Relaxed structures from a DFT study of the reaction Si-CH3 + H2S → Si-SH + CH4 of one molecule with one Si-CH3 bond in hydrogenated amorphous silicon carbonitride (SiCN:H) with 39% H (modelled as Si36N22C28H54)

They can include metastable forms, forms that only their symmetry keeps from distorting, and reference structures, such as a clean host or a free molecule. Many lattices were held, and may come from another functional. Learned potentials proposed many of the starting structures, and made any amorphous part.

A cell of the film with the gas or its products, at a minimum along the reaction's path (28 C, 56 H, 22 N, 1 S and 36 Si atoms), relaxed in r2SCAN+rVV10:
143
Lattice="11.5256 -0.1591 -0.205 -0.1579 11.5632 0.3042 -0.2046 0.3051 11.4798" pbc="T T T"
C 0.535 6.853 0.232
H 0.016 3.522 0.332
C 5.89 3.79 0.313
Si 0.455 8.74 0.348
H 10.551 8.991 0.277
Si 5.986 1.939 0.409
H 8.518 4.817 0.353
C 5.582 7.549 0.391
H 8.196 1.119 0.549
H 4.866 4.112 0.546
H 1.536 6.549 0.562
H 5.378 6.527 0.745
Si 10.802 5.553 0.833
H 6.554 4.278 1.036
C -0.031 3.98 1.33
N 2.282 2.058 1.57
N 5.755 10.329 1.613
H 10.697 3.277 1.659
Si 2.999 9.648 1.737
H 2.612 4.592 1.787
N 1.3 9.384 1.752
N 5.677 1.444 2.016
Si 5.669 8.607 1.975
H 9.05 6.168 2.079
H 7.921 8.39 2.108
Si 1.581 3.59 2.19
H 10.033 9.053 2.244
N 10.055 6.199 2.252
H 3.661 7.336 2.336
H 5.042 2.147 2.397
N 3.403 11.133 2.61
H 1.55 6.314 2.675
C 3.947 8.324 2.745
Si 2.54 0.857 2.842
N 7.164 8.331 2.791
Si 5.138 11.387 2.786
H 0.082 0.479 2.881
H 7.626 5.329 2.855
H 4.715 4.791 3.108
C 10.525 8.911 3.212
H 6.766 2.735 3.317
Si 0.693 9.712 3.36
H 8.35 0.934 3.452
H 9.114 3.483 3.693
Si 10.335 7.111 3.687
C 0.787 11.584 3.695
H 9.977 9.541 3.91
N 3.392 1.732 4.125
C 1.283 3.922 4.126
Si 1.558 5.814 4.072
C 6.316 2.858 4.302
Si 7.963 5.502 4.296
Si 5.317 4.415 4.418
Si 7.664 8.53 4.426
Si 7.693 0.121 4.513
H 0.782 0.175 4.468
Si 3.191 8.194 4.487
N 1.533 8.754 4.547
C 5.712 11.302 4.51
Si 5.074 1.43 4.668
C 9.107 3.953 4.694
C 8.79 7.095 4.705
N 2.937 6.475 4.889
N 8.267 10.122 4.915
Si 11.055 4.392 5.007
N 6.389 5.628 5.033
C 0.055 6.404 4.991
Si 2.611 2.975 5.186
N 6.262 8.376 5.374
H 9.107 10.119 5.488
Si 7.724 2.869 5.579
C 4.081 4.057 5.728
H 9.11 6.976 5.748
Si 5.472 9.869 5.754
Si 0.781 7.928 5.926
C 3.808 9.199 5.947
N 7.826 1.125 5.989
H 3.043 9.967 6.024
Si 6.094 6.876 6.197
H 10.001 8.73 6.167
H 2.402 11.394 6.328
Si 3.417 5.619 6.358
C 4.932 1.383 6.451
H -0.133 4.027 6.557
C 11.011 8.845 6.552
H -0.206 10.056 6.686
H 1.043 1.918 6.929
C 2.093 2.242 6.918
Si 3.232 0.739 6.979
Si 5.102 3.155 7.012
N 4.584 6.703 7.014
Si 6.503 0.689 7.09
C 6.944 3.638 7.113
H 7.078 4.718 7.142
H 7.164 6.809 7.232
N 1.926 7.776 7.286
Si 3.643 8.113 7.439
C 6.124 10.437 7.398
N 2.371 5.027 7.624
H 10.968 8.608 7.62
H 7.02 9.86 7.664
S 10.228 5.799 7.927
H 7.331 3.232 8.05
H 9.581 4.636 8.099
H 1.412 7.607 8.148
H 1.872 5.695 8.196
Si 2.594 3.444 8.323
N 4.289 3.088 8.545
H 9.253 6.489 8.543
N 6.39 1.303 8.726
Si 4.967 10.282 8.838
H 9.016 11.116 8.88
C 3.505 11.54 8.916
N 4.207 8.706 8.98
Si 4.686 1.526 9.203
H 9.627 1.11 9.294
C 9.091 0.171 9.478
H 1.047 8.88 9.499
H -0.087 10.217 9.646
Si 7.319 0.496 9.935
C 0.787 9.746 10.114
H 0.938 3.416 10.234
C 2.035 3.421 10.153
C 6.06 10.566 10.34
Si 2.249 10.905 10.267
H 9.288 4.919 10.387
H 2.358 4.422 10.493
H 0.292 6.903 10.639
H 9.438 11.2 10.597
H 2.951 7.259 10.72
Si 3.951 8.359 10.7
H 6.52 9.657 10.732
N 1.691 0.678 10.78
H 5.928 4.456 10.788
H 8.687 6.529 10.832
H 0.688 0.653 10.93
C 4.415 1.381 11.008
C 9.096 5.59 11.225
N 7.261 1.527 11.328
Si 2.586 2.019 11.36
H 6.347 7.783 11.361
C 3.337 9.963 11.442
Si 4.803 11.076 11.588

A cell of the film with the gas or its products, at a minimum along the reaction's path (28 C, 56 H, 22 N, 1 S and 36 Si atoms), relaxed in r2SCAN+rVV10:
143
Lattice="11.5256 -0.1591 -0.205 -0.1579 11.5632 0.3042 -0.2046 0.3051 11.4798" pbc="T T T"
C 0.867 6.863 0.29
Si 0.595 8.731 0.342
H 10.662 8.848 0.267
Si 6.077 1.901 0.429
H 0.13 3.472 0.362
C 5.945 3.737 0.366
C 5.666 7.57 0.413
H 8.302 1.112 0.541
H 5.499 6.531 0.736
H 1.84 6.657 0.747
H 6.781 4.259 0.847
Si 11.097 5.572 0.813
H 5.022 4.054 0.871
C 0.1 3.962 1.341
N 2.382 2.031 1.583
N 5.831 10.314 1.615
H 10.797 3.337 1.69
Si 3.085 9.639 1.742
H 2.725 4.565 1.843
N 1.384 9.408 1.757
H 9.232 6.284 1.861
N 5.754 1.407 2.028
Si 5.743 8.598 1.99
H 7.996 8.462 2.07
Si 1.695 3.555 2.224
N 10.204 6.188 2.163
H 10.142 9.026 2.196
H 3.747 7.317 2.34
H 5.119 2.115 2.397
N 3.485 11.109 2.629
H 1.608 6.262 2.697
H 7.751 5.313 2.768
C 4.019 8.307 2.754
N 7.261 8.338 2.769
Si 5.217 11.36 2.797
H 0.162 0.472 2.905
Si 2.623 0.831 2.859
H 4.736 4.711 3.084
C 10.605 8.887 3.179
H 6.837 2.702 3.294
H 8.425 0.914 3.43
Si 0.768 9.704 3.366
Si 10.426 7.081 3.641
H 9.202 3.452 3.654
C 0.864 11.571 3.716
H 10.031 9.511 3.862
N 3.472 1.706 4.141
Si 1.631 5.774 4.096
C 1.365 3.886 4.154
Si 8.037 5.478 4.218
C 6.394 2.83 4.28
Si 5.382 4.376 4.382
Si 7.764 8.521 4.4
Si 7.78 0.102 4.499
H 0.865 0.161 4.49
Si 3.259 8.18 4.489
C 5.799 11.28 4.512
N 1.597 8.735 4.554
Si 5.161 1.407 4.668
C 9.181 3.93 4.651
C 8.875 7.063 4.657
N 6.449 5.618 4.928
N 3.006 6.457 4.892
N 8.367 10.109 4.899
Si 11.114 4.361 5.016
C 0.116 6.372 4.988
Si 2.699 2.951 5.207
N 6.35 8.371 5.329
Si 7.808 2.847 5.545
H 9.205 10.12 5.474
C 4.172 4.037 5.724
H 9.205 6.938 5.696
Si 5.562 9.852 5.744
Si 0.857 7.892 5.93
C 3.893 9.19 5.937
N 7.918 1.107 5.97
H 3.132 9.963 6.018
Si 6.186 6.854 6.114
H 10.118 8.775 6.073
H 2.483 11.383 6.345
Si 3.517 5.603 6.352
C 5.027 1.365 6.45
H -0.115 4.034 6.59
C 11.064 8.727 6.6
C 2.19 2.232 6.941
Si 3.327 0.726 6.987
H 1.139 1.912 6.96
Si 5.203 3.139 7.003
H 7.167 4.707 7.041
N 4.689 6.702 6.966
H -0.092 9.9 7.007
Si 6.602 0.672 7.082
C 7.038 3.627 7.065
H 7.308 6.754 7.069
N 2.02 7.751 7.28
Si 3.74 8.102 7.423
C 6.219 10.418 7.39
N 2.492 5.02 7.639
H 10.846 8.259 7.569
H 7.113 9.837 7.658
H 7.458 3.266 8.005
H 2.009 5.699 8.211
H 1.511 7.634 8.154
Si 2.706 3.437 8.338
N 4.401 3.077 8.545
N 6.498 1.292 8.719
Si 5.062 10.268 8.832
H 9.115 11.081 8.904
C 3.607 11.53 8.918
H 7.144 5.429 8.972
N 4.292 8.698 8.969
Si 4.793 1.513 9.202
H 6.887 7.175 9.184
H 9.728 1.079 9.311
H 5.515 6.048 9.313
C 9.187 0.143 9.495
C 6.579 6.183 9.516
H 1.089 8.902 9.466
H -0.015 10.253 9.672
Si 7.414 0.48 9.935
C 0.866 9.762 10.104
C 2.162 3.426 10.174
H 1.066 3.46 10.26
C 6.15 10.551 10.339
Si 2.343 10.901 10.261
H 2.526 4.413 10.512
S 9.54 5.808 10.616
H 6.783 6.08 10.573
H 9.523 11.173 10.622
H 0.759 6.852 10.721
H 3.091 7.219 10.693
Si 4.053 8.348 10.694
H 6.622 9.645 10.72
N 1.788 0.677 10.773
H 5.672 4.359 10.804
H 0.782 0.663 10.906
C 4.512 1.358 11.009
H 8.775 4.795 11.058
N 7.354 1.509 11.333
Si 2.689 2.005 11.367
H 6.445 7.863 11.416
C 3.417 9.946 11.439
Si 4.89 11.054 11.586

A cell of the film after the reaction, with the volatile product taken out (27 C, 52 H, 22 N, 1 S and 36 Si atoms), relaxed in r2SCAN+rVV10:
138
Lattice="11.5256 -0.1591 -0.205 -0.1579 11.5632 0.3042 -0.2046 0.3051 11.4798" pbc="T T T"
H 0.107 3.484 0.336
C 6.064 3.768 0.285
C 0.745 6.863 0.255
Si 0.574 8.745 0.339
H 10.656 8.931 0.266
Si 6.104 1.918 0.401
C 5.673 7.533 0.388
H 8.279 1.028 0.568
H 5.093 4.142 0.639
H 5.458 6.513 0.743
H 1.726 6.605 0.672
Si 10.994 5.567 0.808
H 6.839 4.245 0.896
C 0.062 3.969 1.319
N 2.371 2.044 1.574
N 5.847 10.312 1.609
H 10.772 3.31 1.661
Si 3.095 9.643 1.736
H 2.696 4.581 1.81
N 1.394 9.394 1.751
H 9.174 6.23 1.944
N 5.787 1.428 2.008
Si 5.758 8.589 1.97
H 8.007 8.407 2.096
Si 1.671 3.569 2.203
N 10.164 6.179 2.196
H 10.146 9.021 2.2
H 3.743 7.325 2.328
H 5.162 2.137 2.391
N 3.5 11.126 2.608
H 1.613 6.283 2.692
C 4.032 8.31 2.743
Si 2.631 0.842 2.847
H 7.725 5.319 2.828
N 7.256 8.32 2.784
Si 5.235 11.375 2.781
H 0.173 0.469 2.896
H 4.793 4.766 3.1
C 10.612 8.887 3.182
H 6.857 2.719 3.312
H 8.437 0.923 3.442
Si 0.779 9.7 3.36
H 9.202 3.465 3.679
Si 10.424 7.084 3.657
C 0.878 11.569 3.704
H 10.04 9.513 3.862
N 3.481 1.715 4.129
C 1.364 3.896 4.141
Si 1.637 5.785 4.089
C 6.404 2.842 4.295
Si 8.048 5.485 4.271
Si 5.405 4.397 4.409
Si 7.757 8.517 4.417
Si 7.783 0.11 4.504
H 0.878 0.157 4.479
Si 3.273 8.178 4.484
N 1.612 8.735 4.547
C 5.804 11.288 4.506
Si 5.166 1.415 4.668
C 9.191 3.936 4.679
C 8.883 7.075 4.686
N 3.016 6.458 4.891
N 8.362 10.112 4.899
Si 11.127 4.367 5.022
N 6.475 5.616 5.01
C 0.126 6.38 4.992
Si 2.703 2.956 5.194
N 6.36 8.362 5.37
H 9.196 10.119 5.479
Si 7.814 2.857 5.572
C 4.173 4.041 5.725
H 9.216 6.968 5.727
Si 5.566 9.853 5.747
Si 0.868 7.901 5.926
C 3.9 9.184 5.938
N 7.92 1.112 5.98
H 3.136 9.954 6.017
H 10.139 8.811 6.054
Si 6.194 6.857 6.188
H 2.496 11.38 6.335
C 5.028 1.37 6.45
Si 3.513 5.603 6.358
H -0.09 4.038 6.592
C 11.082 8.754 6.587
H 1.139 1.907 6.94
C 2.189 2.229 6.927
Si 3.329 0.726 6.981
Si 5.202 3.143 7.009
N 4.68 6.69 7.003
H -0.062 9.922 6.989
Si 6.601 0.675 7.086
C 7.039 3.626 7.103
H 7.179 4.705 7.133
H 7.269 6.779 7.213
N 2.02 7.754 7.281
Si 3.738 8.099 7.431
C 6.218 10.424 7.391
N 2.471 5.013 7.628
H 10.853 8.293 7.557
H 7.111 9.842 7.657
H 7.442 3.227 8.034
H 2.003 5.694 8.21
H 1.507 7.628 8.151
Si 2.696 3.432 8.329
N 4.391 3.074 8.544
N 6.493 1.287 8.724
Si 5.064 10.268 8.832
H 9.111 11.067 8.871
C 3.607 11.529 8.915
N 4.298 8.695 8.972
Si 4.789 1.513 9.201
H 9.725 1.069 9.268
C 9.189 0.132 9.461
H 1.113 8.895 9.474
H 0 10.242 9.654
Si 7.422 0.467 9.925
C 0.877 9.757 10.102
H 1.05 3.433 10.247
C 2.146 3.419 10.162
C 6.154 10.543 10.335
Si 2.35 10.9 10.261
H 2.491 4.414 10.498
H 9.536 11.168 10.585
H 5.981 4.401 10.726
S 9.294 5.77 10.712
H 0.592 6.877 10.675
H 3.054 7.244 10.701
Si 4.05 8.346 10.693
H 6.613 9.632 10.722
N 1.795 0.674 10.778
H 0.789 0.661 10.907
C 4.519 1.371 11.008
H 8.71 4.637 11.14
N 7.375 1.489 11.326
Si 2.689 2.011 11.363
H 6.442 7.753 11.367
C 3.43 9.95 11.438
Si 4.901 11.061 11.582

A cell of the film after the reaction, with the volatile product taken out (27 C, 52 H, 22 N, 1 S and 36 Si atoms), relaxed in r2SCAN+rVV10:
138
Lattice="11.5256 -0.1591 -0.205 -0.1579 11.5632 0.3042 -0.2046 0.3051 11.4798" pbc="T T T"
H 0.118 3.481 0.334
C 6.049 3.759 0.295
C 0.732 6.855 0.261
Si 0.566 8.737 0.347
H 10.649 8.928 0.274
Si 6.096 1.909 0.409
C 5.667 7.522 0.395
H 8.267 1.014 0.58
H 5.067 4.125 0.627
H 1.716 6.595 0.668
Si 10.986 5.554 0.816
H 5.453 6.502 0.75
H 6.807 4.24 0.925
C 0.064 3.959 1.319
N 2.367 2.034 1.582
N 5.841 10.302 1.618
H 10.774 3.291 1.653
Si 3.09 9.633 1.743
H 2.695 4.571 1.823
N 1.389 9.383 1.759
N 5.781 1.417 2.015
H 9.164 6.149 1.987
Si 5.753 8.578 1.978
H 8.002 8.345 2.103
Si 1.668 3.559 2.21
N 10.162 6.162 2.207
H 10.134 9.013 2.213
H 3.738 7.315 2.336
H 5.156 2.127 2.399
N 3.493 11.115 2.615
H 1.608 6.273 2.699
H 7.723 5.31 2.839
C 4.026 8.3 2.75
N 7.248 8.301 2.792
Si 5.229 11.364 2.789
H 0.167 0.457 2.901
Si 2.625 0.831 2.854
H 4.791 4.756 3.107
C 10.609 8.874 3.191
H 6.851 2.708 3.319
H 8.43 0.913 3.447
Si 0.774 9.689 3.367
H 9.197 3.456 3.687
Si 10.421 7.072 3.665
C 0.872 11.558 3.712
H 10.041 9.498 3.878
N 3.476 1.704 4.137
C 1.359 3.886 4.148
Si 1.632 5.775 4.097
C 6.399 2.831 4.302
Si 8.043 5.474 4.283
Si 5.399 4.386 4.416
Si 7.752 8.505 4.423
H 0.871 0.147 4.486
Si 7.778 0.1 4.51
Si 3.269 8.168 4.491
C 5.798 11.278 4.513
N 1.608 8.726 4.556
Si 5.16 1.405 4.675
C 9.187 3.925 4.688
C 8.879 7.064 4.694
N 3.012 6.448 4.899
N 8.356 10.101 4.904
Si 11.123 4.356 5.031
N 6.47 5.605 5.019
C 0.122 6.369 5.003
Si 2.698 2.946 5.202
N 6.355 8.351 5.377
H 9.184 10.107 5.494
Si 7.809 2.845 5.579
C 4.168 4.03 5.732
H 9.215 6.961 5.734
Si 5.561 9.843 5.755
Si 0.865 7.889 5.935
C 3.896 9.173 5.947
N 7.915 1.1 5.986
H 3.132 9.943 6.025
H 10.143 8.813 6.056
Si 6.189 6.846 6.196
H 2.492 11.37 6.341
Si 3.508 5.592 6.365
C 5.023 1.359 6.457
H -0.094 4.026 6.6
C 11.078 8.739 6.598
H 1.134 1.897 6.947
C 2.184 2.219 6.933
Si 3.325 0.716 6.988
Si 5.197 3.132 7.016
N 4.675 6.679 7.011
H -0.061 9.901 7.023
Si 6.596 0.664 7.093
C 7.034 3.615 7.11
H 7.175 4.693 7.143
H 7.265 6.768 7.221
N 2.017 7.743 7.29
Si 3.735 8.088 7.439
C 6.214 10.413 7.399
N 2.467 5.002 7.636
H 10.834 8.262 7.557
H 7.107 9.831 7.665
H 7.437 3.212 8.041
H 2.003 5.684 8.221
H 1.503 7.62 8.16
Si 2.692 3.421 8.336
N 4.386 3.063 8.552
N 6.488 1.276 8.732
Si 5.059 10.257 8.84
H 9.107 11.067 8.877
C 3.602 11.518 8.922
N 4.295 8.684 8.979
Si 4.784 1.502 9.208
H 9.719 1.065 9.283
C 9.184 0.126 9.471
H 1.108 8.883 9.484
H -0.005 10.23 9.659
Si 7.416 0.458 9.933
C 0.872 9.747 10.11
H 1.042 3.416 10.249
C 2.139 3.406 10.168
C 6.15 10.533 10.343
Si 2.345 10.889 10.268
H 2.479 4.403 10.505
H 9.531 11.157 10.591
H 5.988 4.396 10.74
S 9.273 5.741 10.731
H 0.569 6.873 10.679
H 3.048 7.233 10.708
Si 4.045 8.335 10.7
H 6.608 9.622 10.73
N 1.789 0.662 10.785
H 0.783 0.65 10.914
C 4.513 1.36 11.015
H 8.737 4.579 11.142
N 7.369 1.482 11.334
Si 2.683 2 11.37
H 6.436 7.743 11.374
C 3.425 9.939 11.445
Si 4.895 11.05 11.59

A cell of the film after the gas was taken out (28 C, 54 H, 22 N and 36 Si atoms), relaxed in r2SCAN+rVV10:
140
Lattice="11.5256 -0.1591 -0.205 -0.1579 11.5632 0.3042 -0.2046 0.3051 11.4798" pbc="T T T"
H 0.001 3.49 0.347
C 5.958 3.781 0.301
C 0.647 6.872 0.28
H 10.55 8.937 0.277
Si 6 1.93 0.415
C 5.563 7.546 0.4
Si 0.47 8.749 0.354
H 8.193 1.072 0.564
H 4.975 4.151 0.625
H 1.628 6.618 0.698
Si 10.858 5.58 0.789
H 5.352 6.524 0.752
H 6.713 4.255 0.941
C -0.038 3.987 1.326
N 2.268 2.058 1.586
N 5.738 10.324 1.624
H 10.671 3.33 1.669
Si 2.987 9.658 1.748
H 2.599 4.591 1.831
N 1.287 9.412 1.763
N 5.679 1.442 2.022
H 9.046 6.108 2.028
Si 5.648 8.601 1.984
H 7.898 8.353 2.11
Si 1.562 3.586 2.209
N 10.05 6.198 2.195
H 10.025 9.051 2.222
H 3.631 7.339 2.341
H 5.047 2.149 2.4
N 3.392 11.14 2.621
H 1.521 6.303 2.704
H 7.615 5.33 2.847
C 3.922 8.323 2.755
N 7.142 8.32 2.797
Si 5.127 11.388 2.794
H 0.066 0.486 2.904
Si 2.524 0.857 2.859
H 4.689 4.783 3.113
C 10.507 8.901 3.195
H 6.746 2.732 3.324
Si 0.672 9.717 3.371
H 8.331 0.938 3.454
H 9.092 3.479 3.691
Si 10.315 7.096 3.653
C 0.77 11.585 3.715
H 9.946 9.519 3.892
N 3.373 1.729 4.143
Si 1.531 5.801 4.098
C 1.256 3.911 4.152
C 6.296 2.856 4.308
Si 7.94 5.497 4.291
Si 5.296 4.411 4.422
Si 7.65 8.528 4.427
Si 7.676 0.123 4.515
H 0.769 0.175 4.489
Si 3.163 8.193 4.497
C 5.697 11.302 4.518
N 1.503 8.753 4.561
Si 5.057 1.429 4.68
C 9.084 3.949 4.692
C 8.778 7.087 4.693
N 2.908 6.474 4.908
N 8.253 10.124 4.908
Si 11.024 4.381 5.028
N 6.367 5.629 5.026
C 0.017 6.395 4.999
Si 2.594 2.972 5.206
N 6.253 8.377 5.382
H 9.099 10.133 5.472
Si 7.706 2.868 5.583
C 4.065 4.056 5.738
H 9.12 6.985 5.73
Si 5.458 9.868 5.76
Si 0.757 7.913 5.935
N 7.812 1.124 5.992
C 3.792 9.199 5.95
H 3.029 9.97 6.029
H 10.022 8.819 6.088
Si 6.084 6.873 6.2
H 2.386 11.395 6.35
H 11.328 3.898 6.397
Si 3.405 5.617 6.371
C 4.92 1.383 6.462
C 10.969 8.753 6.612
C 2.082 2.246 6.94
Si 3.221 0.741 6.995
H 1.032 1.924 6.955
Si 5.093 3.156 7.021
N 4.572 6.706 7.017
H -0.18 9.919 7.036
Si 6.493 0.688 7.097
C 6.932 3.638 7.115
H 7.069 4.717 7.145
H 7.161 6.796 7.225
N 1.911 7.77 7.292
Si 3.629 8.114 7.442
C 6.11 10.436 7.404
N 2.367 5.03 7.646
H 10.746 8.272 7.574
H 7.003 9.855 7.669
H 7.332 3.236 8.047
H 1.922 5.716 8.24
H 1.398 7.657 8.164
Si 2.592 3.447 8.343
N 4.286 3.088 8.558
N 6.386 1.298 8.736
Si 4.955 10.282 8.845
H 8.999 11.077 8.881
C 3.499 11.544 8.929
N 4.19 8.709 8.983
Si 4.683 1.526 9.214
H 9.619 1.078 9.275
C 9.082 0.143 9.471
H 1.014 8.905 9.492
H -0.106 10.246 9.664
Si 7.315 0.479 9.938
H 9.734 5.346 10.022
C 0.771 9.768 10.117
C 2.04 3.431 10.175
H 0.944 3.432 10.262
C 6.047 10.556 10.347
Si 2.242 10.914 10.275
H 2.375 4.428 10.515
H 9.431 11.178 10.593
H 5.909 4.416 10.748
H 8.852 6.697 10.749
H 0.499 6.893 10.696
H 2.947 7.255 10.71
Si 3.938 8.36 10.703
H 6.504 9.645 10.736
N 1.69 0.688 10.79
H 0.687 0.663 10.945
C 4.415 1.384 11.021
C 9.318 5.726 10.963
N 7.266 1.499 11.338
H 8.525 5.032 11.266
Si 2.585 2.024 11.378
H 6.33 7.777 11.376
C 3.323 9.963 11.45
Si 4.794 11.074 11.596

A cell of the film with the gas or its products, at a minimum along the reaction's path (28 C, 56 H, 22 N, 1 S and 36 Si atoms), relaxed in r2SCAN+rVV10:
143
Lattice="11.2505 -0.0813 -0.3651 -0.0861 11.3931 0.3412 -0.3669 0.3356 11.7494" pbc="T T T"
Si 7.401 0.174 -0.208
H 9.215 2.754 0.027
H 5.04 2.132 0.099
C 9.489 3.817 0.055
Si 10.937 8.001 0.11
H 3.207 0.289 0.197
H 0.128 5.845 0.288
Si 3.972 6.292 0.336
Si 2.499 8.651 0.346
Si 5.416 8.963 0.369
H 9.263 9.594 0.488
N 9.441 8.611 0.671
Si 8.128 7.481 0.924
N 0.962 9.235 0.852
N 2.59 7.076 1.037
H 9.585 4.115 1.1
N -0.047 6.442 1.096
N 3.901 9.386 1.164
H 6.003 5.154 1.252
S 4.622 2.064 1.368
C 6.585 8.316 1.65
C 5.147 5.673 1.702
H 8.723 0.1 1.794
H 5.607 2.877 1.78
H 9.631 6.176 2.029
C 7.564 11.355 1.955
H 7.139 0.791 2.116
Si 1.317 6.66 2.135
H 4.564 4.926 2.257
N 8.701 6.532 2.272
Si 0.891 9.514 2.545
Si 5.711 7.058 2.846
H 9.275 9.337 2.765
Si 7.041 9.761 2.802
H -0.099 10.583 2.777
Si 3.908 9.259 2.945
H 10.963 4.563 2.987
N 0.509 7.924 3.107
H 2.039 1.073 3.26
N 2.098 5.637 3.256
N 2.369 9.883 3.38
H 3.976 3.071 3.472
H 9.664 1.033 3.585
H 9.36 4.139 3.568
H 1.722 4.773 3.642
N 4.178 7.606 3.586
C 8.609 9.191 3.635
H 5.245 11.252 3.604
C 5.389 10.165 3.662
C 10.424 4.15 3.841
Si 8.566 7.322 3.841
H 10.739 3.112 3.968
N 6.885 6.945 4.149
C 1.85 0.866 4.319
H 5.203 2.05 4.287
C 4.358 2.734 4.443
Si 3.027 6.561 4.43
C 9.327 0.6 4.533
H 0.838 1.23 4.531
H 6.02 4.876 4.597
H 8.266 0.854 4.659
H 5.412 9.892 4.725
Si 0.295 7.951 4.819
Si 9.508 10.138 4.938
Si 1.782 10.458 4.924
H 6.508 6.898 5.09
C 9.999 6.935 5.103
H 9.876 1.097 5.344
Si 2.939 1.942 5.321
C 0.07 9.784 5.319
Si 4.938 4.246 5.368
Si 10.493 5.152 5.415
N 1.881 7.454 5.389
N 1.85 3.237 5.577
N 3.602 5.375 5.58
H 0.932 2.893 5.847
H 8.244 4.493 6.1
Si 2.274 4.599 6.504
H 7.891 9.222 6.549
C 9.242 4.42 6.557
C 8.973 9.436 6.595
C 2.418 9.964 6.611
H 9.458 3.353 6.723
N 0.718 5.253 6.721
H 5.011 10.704 6.699
H 6.385 2.926 6.768
Si 9.878 7.79 6.832
N 3.512 1.323 6.872
C 5.564 3.623 7.016
Si 2.103 8.064 6.985
H 6.75 6.004 7.098
Si 0.611 9.967 7.138
H 0.644 5.974 7.445
Si 3.719 10.971 7.399
H 8.891 0.515 7.579
H 4.245 7.427 7.634
Si 4.193 2.654 7.844
C 0.412 8.201 7.798
H 6.401 8.27 7.948
Si 6.331 4.958 8.09
N 9.022 6.961 8.138
Si 9.29 10.505 8.087
C 2.999 4.11 8.151
Si 9.234 5.217 8.234
C 3.303 7.396 8.202
H 6.403 11.088 8.394
H 2.12 3.76 8.72
C -0.088 10.648 8.733
H 10.523 4.912 8.929
N 6.022 8.503 8.867
H 6.042 1.699 8.953
N 3.849 10.412 9.041
H 7.967 3.38 9.113
C 7.805 4.469 9.129
Si 3.57 5.665 9.077
N 5.307 5.765 9.229
H 0.218 11.613 9.15
C 4.999 1.814 9.274
Si 6.602 10.057 9.441
Si 0.439 8.935 9.516
C 8.41 9.696 9.504
Si 3.501 8.722 9.551
Si 8.856 7.869 9.652
Si 5.914 7.205 10.028
H 5.033 2.542 10.095
N 10.522 8.096 10.173
Si 4.268 11.586 10.271
N 1.966 8.924 10.361
H 8.908 10.157 10.356
H 2.566 1.743 10.592
C 2.933 5.413 10.824
H 8.382 0.382 10.906
C 2.796 0.703 10.86
Si 7.741 5.041 10.908
H 1.835 5.458 10.859
C 7.629 6.954 10.895
H 1.868 11.483 10.869
C 4.51 7.929 10.995
H 3.207 4.372 11.051
C 5.765 10.695 11.055
H 6.697 1.925 11.274
H 10.096 4.244 11.316
H 6.5 4.53 11.554
